Relaxed structures: I41/amd HfSiO4(101) on F-43m AlAs(110)

3 cells of HfSiO4(101) on 4 of AlAs(110), with [1-1-1] along [001]; the film is strained by +4.4% and −0.2% in the plane and −1.7% along its normal. The learned potential PET-MAD placed the film on the substrate, for up to three pairs of terminations. DFT then relaxed up to 6 Å on each side of the interface, with the rest of the substrate held and the rest of the film rigid, and the same atoms of each slab alone.

The interface (36 Al, 36 As, 30 Hf, 120 O and 30 Si atoms), relaxed in r2SCAN+rVV10:
252
Lattice="0 5.6672 0 -16.0292 0 0 0 0 51.84" pbc="T T F"
As -14.03 4.08 6.532
As -10.022 4.08 6.532
As -6.015 4.08 6.532
As -2.008 4.08 6.532
Al -12.025 5.238 7.211
Al -8.018 5.238 7.211
Al -4.011 5.238 7.211
Al -0.003 5.238 7.211
Al -14.025 2.849 8.654
Al -10.018 2.849 8.654
Al -6.01 2.849 8.654
Al -2.003 2.849 8.654
As -12.023 1.425 8.767
As -8.015 1.425 8.767
As -4.008 1.425 8.767
As -0.001 1.425 8.767
As -14.025 4.222 10.73
As -10.017 4.222 10.73
As -6.01 4.222 10.73
As -2.003 4.222 10.73
Al -12.02 5.653 10.77
Al -8.013 5.653 10.77
Al -4.006 5.653 10.77
Al 0.002 5.653 10.77
As -12.022 1.417 12.753
As -8.015 1.417 12.753
As -4.007 1.417 12.753
As 0 1.417 12.753
Al -14.026 2.834 12.753
Al -10.018 2.834 12.753
Al -6.011 2.834 12.753
Al -2.004 2.834 12.753
Al -12.022 0 14.756
Al -8.015 0 14.756
Al -4.007 0 14.756
Al 0 0 14.756
As -14.026 4.25 14.756
As -10.018 4.25 14.756
As -6.011 4.25 14.756
As -2.004 4.25 14.756
As -12.022 1.417 16.76
As -8.015 1.417 16.76
As -4.007 1.417 16.76
As 0 1.417 16.76
Al -14.026 2.834 16.76
Al -10.018 2.834 16.76
Al -6.011 2.834 16.76
Al -2.004 2.834 16.76
As -14.059 4.286 18.724
As -9.999 4.259 18.709
Al -12.033 5.631 18.687
Al -8.005 -0.001 18.795
Al -4.016 0.006 18.793
Al -0.024 0.048 18.828
As -6.023 4.227 18.771
As -2.011 4.237 18.796
As -12.034 1.506 20.575
Al -9.97 2.777 20.641
Al -14.016 2.938 20.747
As -4.078 1.458 20.839
Al -6.157 2.794 20.776
Al -1.978 2.854 20.849
As -8.079 1.255 20.932
As -15.967 1.495 20.882
Al -11.951 5.385 22.115
Al -4.178 5.265 22.434
As -10.23 3.887 22.741
As -1.882 4.487 22.668
As -13.901 4.235 22.805
Al -15.734 0.119 22.921
As -6.217 3.99 22.872
Al -8.289 5.305 22.943
O -8.388 0.182 24.724
O -15.75 0.563 24.706
O -13.667 2.05 25.085
Hf -12.267 3.525 25.06
Hf -6.889 1.79 25.159
O -5.092 2.464 25.215
Hf -1.714 5.338 25.229
O -3.238 4.17 25.428
O -10.608 4.65 25.436
O -5.88 0.014 25.471
O -11.025 1.941 25.462
O -0.468 3.758 25.552
Si -14.404 0.813 25.758
Si -9.08 4.729 25.844
O -2.686 1.437 25.903
O -8.139 3.328 25.861
O -13.479 5.103 25.909
Si -3.712 2.745 25.968
Si -11.168 1.963 27.05
Si -5.834 0.062 27.063
Si -0.465 3.837 27.14
O -6.823 1.435 27.192
O -12.194 3.254 27.201
O -1.365 5.233 27.277
O -14.692 1.001 27.377
O -9.001 5.003 27.465
O -3.869 2.855 27.588
O -4.397 0.137 27.831
O -11.698 0.627 27.833
O -6.346 4.395 27.845
O -9.755 2.096 27.87
O -1.054 2.539 27.916
O -15.062 3.875 27.888
Hf -13.232 4.863 28.126
Hf -2.558 1.118 28.216
Hf -7.916 3.042 28.185
Hf -9.959 0.268 29.19
Hf -15.284 2.1 29.185
Hf -4.612 4.012 29.211
O -8.112 1.215 29.543
O -6.136 2.6 29.536
O -13.447 3.072 29.545
O -11.454 4.474 29.514
O -2.769 4.969 29.54
O -0.797 0.723 29.567
O -13.998 0.298 29.782
O -3.315 2.167 29.82
O -8.657 4.085 29.796
Si -6.669 1.262 30.3
O -11.052 1.814 30.304
Si -12.012 3.151 30.3
O -0.366 3.703 30.304
Si -1.325 5.04 30.3
O -5.709 5.592 30.304
Si -14.115 0.46 31.41
O -15.073 1.799 31.406
Si -3.429 2.349 31.41
O -4.387 3.688 31.406
Si -8.772 4.239 31.41
O -9.73 5.577 31.406
O -6.793 1.434 31.905
O -12.136 3.323 31.905
O -1.449 5.212 31.905
O -12.685 0.518 32.195
O -3.965 1.03 32.205
O -1.998 2.408 32.195
O -9.308 2.919 32.205
O -7.342 4.297 32.195
O -14.651 4.808 32.205
Hf -10.819 1.467 32.493
Hf -0.133 3.356 32.493
Hf -5.476 5.245 32.493
Hf -2.203 0.615 33.553
Hf -7.546 2.504 33.553
Hf -12.889 4.393 33.553
O -9.06 1.052 33.842
O -14.403 2.941 33.842
O -3.717 4.83 33.842
O -0.337 1.559 33.852
O -5.68 3.448 33.852
O -11.023 5.337 33.852
O -6.231 0.645 34.143
O -11.574 2.534 34.143
O -0.888 4.423 34.143
O -13.977 0.283 34.641
Si -14.936 1.62 34.637
O -3.291 2.172 34.641
Si -4.25 3.51 34.637
O -8.634 4.061 34.641
Si -9.593 5.399 34.637
O -1.968 0.268 35.743
Si -6.354 0.818 35.747
O -7.311 2.157 35.743
Si -11.697 2.707 35.747
O -12.655 4.046 35.743
Si -1.011 4.596 35.747
O -15.06 1.792 36.242
O -4.374 3.681 36.242
O -9.717 5.57 36.242
O -4.923 0.876 36.532
O -12.232 1.388 36.542
O -10.266 2.766 36.532
O -1.546 3.277 36.542
O -15.609 4.655 36.532
O -6.889 5.166 36.542
Hf -3.058 1.825 36.83
Hf -8.401 3.714 36.83
Hf -13.744 5.603 36.83
Hf -10.471 0.973 37.89
Hf -15.814 2.862 37.89
Hf -5.128 4.751 37.89
O -3.261 0.028 38.188
O -1.298 1.41 38.179
O -8.604 1.917 38.188
O -6.641 3.299 38.179
O -13.948 3.806 38.188
O -11.984 5.188 38.179
O -14.499 1.003 38.48
O -3.813 2.892 38.48
O -9.156 4.781 38.48
Si -1.832 0.089 38.974
O -6.215 0.641 38.978
Si -7.175 1.978 38.974
O -11.558 2.53 38.978
Si -12.518 3.868 38.974
O -0.872 4.419 38.978
O -10.236 0.626 40.08
Si -14.621 1.176 40.084
O -15.579 2.515 40.08
Si -3.935 3.065 40.084
O -4.893 4.404 40.08
Si -9.278 4.955 40.084
O -1.956 0.261 40.578
O -7.299 2.15 40.578
O -12.642 4.039 40.578
O -13.181 1.242 40.838
O -4.474 1.729 40.84
O -2.495 3.131 40.838
O -9.818 3.618 40.84
O -7.838 5.02 40.838
O -15.161 5.507 40.84
Hf -6.008 0.329 41.194
Hf -11.351 2.218 41.194
Hf -0.665 4.107 41.194
Hf -2.688 1.299 42.21
Hf -8.031 3.188 42.21
Hf -13.374 5.077 42.21
O -11.574 0.432 42.524
O -9.595 1.831 42.522
O -0.888 2.321 42.524
O -14.938 3.72 42.522
O -6.231 4.21 42.524
O -4.252 5.609 42.522
O -6.765 1.397 42.918
O -12.108 3.286 42.918
O -1.422 5.175 42.918
O -14.527 1.043 43.132
O -3.841 2.932 43.132
O -9.184 4.821 43.132
Si -10.156 0.527 43.309
Si -15.5 2.416 43.309
Si -4.813 4.305 43.309
O -2.507 1.044 44.51
O -7.85 2.933 44.51
O -13.193 4.822 44.51
Si -6.87 1.55 44.587
Si -12.213 3.439 44.587
Si -1.527 5.328 44.587
O -10.184 0.573 44.888
O -15.527 2.462 44.888
O -4.84 4.351 44.888
Hf -14.351 0.795 45.123
Hf -3.665 2.684 45.123
Hf -9.008 4.573 45.123
O -7.568 0.285 45.305
O -5.447 1.79 45.305
O -12.912 2.174 45.305
O -10.79 3.679 45.305
O -2.225 4.063 45.305
O -0.104 5.568 45.305

The strained slab of I41/amd HfSiO4(101) alone (30 Hf, 120 O and 30 Si atoms), relaxed in r2SCAN+rVV10:
180
Lattice="0 5.6672 0 -16.0292 0 0 0 0 33.6" pbc="T T F"
O -8.391 0.261 6.678
O -15.858 0.648 6.678
O -13.735 2.15 6.678
O -5.172 2.537 6.677
O -3.048 4.039 6.678
O -10.515 4.426 6.678
Hf -6.957 1.648 6.865
Hf -12.3 3.537 6.865
Hf -1.614 5.426 6.865
O -11.124 1.872 7.111
O -0.438 3.761 7.111
O -5.781 5.65 7.111
Si -14.436 0.889 7.407
Si -3.75 2.778 7.407
Si -9.093 4.668 7.407
O -2.772 1.397 7.486
O -8.115 3.286 7.486
O -13.459 5.175 7.486
Si -5.811 0.028 8.691
Si -11.154 1.917 8.691
Si -0.468 3.806 8.691
O -6.782 1.402 8.857
O -12.125 3.291 8.857
O -1.439 5.18 8.857
O -14.551 1.05 9.067
O -3.865 2.939 9.067
O -9.208 4.828 9.067
O -4.395 0.125 9.476
O -11.721 0.616 9.479
O -9.738 2.014 9.476
O -1.034 2.505 9.478
O -15.081 3.904 9.476
O -6.378 4.394 9.478
Hf -2.59 1.138 9.787
Hf -7.933 3.027 9.787
Hf -13.276 4.916 9.787
Hf -9.96 0.225 10.803
Hf -15.303 2.114 10.803
Hf -4.617 4.003 10.803
O -0.804 0.709 11.15
O -8.123 1.193 11.151
O -6.147 2.598 11.15
O -13.466 3.082 11.151
O -11.49 4.487 11.15
O -2.78 4.971 11.151
O -14.018 0.296 11.405
O -3.332 2.186 11.405
O -8.675 4.075 11.405
Si -6.683 1.259 11.909
O -11.066 1.811 11.913
Si -12.026 3.148 11.909
O -0.38 3.7 11.913
Si -1.339 5.037 11.909
O -5.723 5.589 11.913
Si -14.129 0.457 13.019
O -15.087 1.796 13.015
Si -3.443 2.346 13.019
O -4.401 3.685 13.015
Si -8.786 4.235 13.019
O -9.744 5.574 13.015
O -6.806 1.431 13.514
O -12.15 3.32 13.514
O -1.463 5.209 13.514
O -12.699 0.515 13.804
O -3.979 1.027 13.814
O -2.012 2.405 13.804
O -9.322 2.916 13.814
O -7.356 4.293 13.804
O -14.665 4.805 13.814
Hf -10.833 1.464 14.102
Hf -0.147 3.353 14.102
Hf -5.49 5.242 14.102
Hf -2.217 0.611 15.162
Hf -7.56 2.501 15.162
Hf -12.903 4.39 15.162
O -9.074 1.049 15.451
O -0.351 1.556 15.46
O -14.417 2.938 15.451
O -5.694 3.445 15.46
O -3.731 4.827 15.451
O -11.037 5.334 15.46
O -6.245 0.642 15.752
O -11.588 2.531 15.752
O -0.902 4.42 15.752
O -13.991 0.28 16.25
Si -14.95 1.617 16.246
O -3.305 2.169 16.25
Si -4.264 3.506 16.246
O -8.648 4.058 16.25
Si -9.607 5.395 16.246
O -1.982 0.265 17.352
Si -6.368 0.815 17.356
O -7.325 2.154 17.352
Si -11.711 2.704 17.356
O -12.669 4.043 17.352
Si -1.025 4.593 17.356
O -15.074 1.789 17.85
O -4.388 3.678 17.85
O -9.731 5.567 17.85
O -4.937 0.873 18.141
O -10.28 2.763 18.141
O -15.623 4.652 18.141
O -12.246 1.385 18.151
O -1.56 3.274 18.151
O -6.903 5.163 18.151
Hf -3.072 1.822 18.439
Hf -8.415 3.711 18.439
Hf -13.758 5.6 18.439
Hf -10.485 0.969 19.498
Hf -15.828 2.858 19.498
Hf -5.142 4.747 19.498
O -3.275 0.025 19.797
O -1.312 1.407 19.788
O -8.618 1.914 19.797
O -6.655 3.296 19.788
O -13.961 3.803 19.797
O -11.998 5.185 19.788
O -14.513 1 20.088
O -3.827 2.889 20.088
O -9.17 4.778 20.088
Si -1.846 0.086 20.583
O -6.229 0.638 20.587
Si -7.189 1.975 20.583
O -11.572 2.527 20.587
Si -12.532 3.864 20.583
O -0.886 4.416 20.587
O -10.25 0.623 21.688
Si -14.635 1.173 21.693
O -15.593 2.512 21.688
Si -3.949 3.062 21.693
O -4.907 4.401 21.688
Si -9.292 4.951 21.693
O -1.97 0.258 22.187
O -7.313 2.147 22.187
O -12.656 4.036 22.187
O -13.195 1.239 22.446
O -4.488 1.725 22.448
O -2.509 3.128 22.446
O -9.832 3.614 22.448
O -7.852 5.017 22.446
O -15.175 5.503 22.448
Hf -6.022 0.326 22.803
Hf -11.365 2.215 22.803
Hf -0.679 4.104 22.803
Hf -2.702 1.295 23.819
Hf -8.045 3.185 23.819
Hf -13.388 5.074 23.819
O -11.588 0.429 24.133
O -9.609 1.828 24.131
O -0.902 2.318 24.133
O -14.952 3.717 24.131
O -6.245 4.207 24.133
O -4.266 5.606 24.131
O -6.779 1.394 24.527
O -12.122 3.283 24.527
O -1.436 5.172 24.527
O -14.541 1.04 24.741
O -3.855 2.929 24.741
O -9.198 4.818 24.741
Si -10.171 0.524 24.918
Si -15.514 2.413 24.918
Si -4.827 4.302 24.918
O -2.521 1.04 26.119
O -7.864 2.93 26.119
O -13.207 4.819 26.119
Si -6.884 1.547 26.196
Si -12.227 3.436 26.196
Si -1.541 5.325 26.196
O -10.197 0.57 26.497
O -15.54 2.459 26.497
O -4.854 4.348 26.497
Hf -14.365 0.792 26.732
Hf -3.679 2.681 26.732
Hf -9.022 4.57 26.732
O -7.582 0.282 26.914
O -5.461 1.787 26.913
O -12.925 2.171 26.914
O -10.804 3.676 26.913
O -2.239 4.06 26.914
O -0.118 5.565 26.913
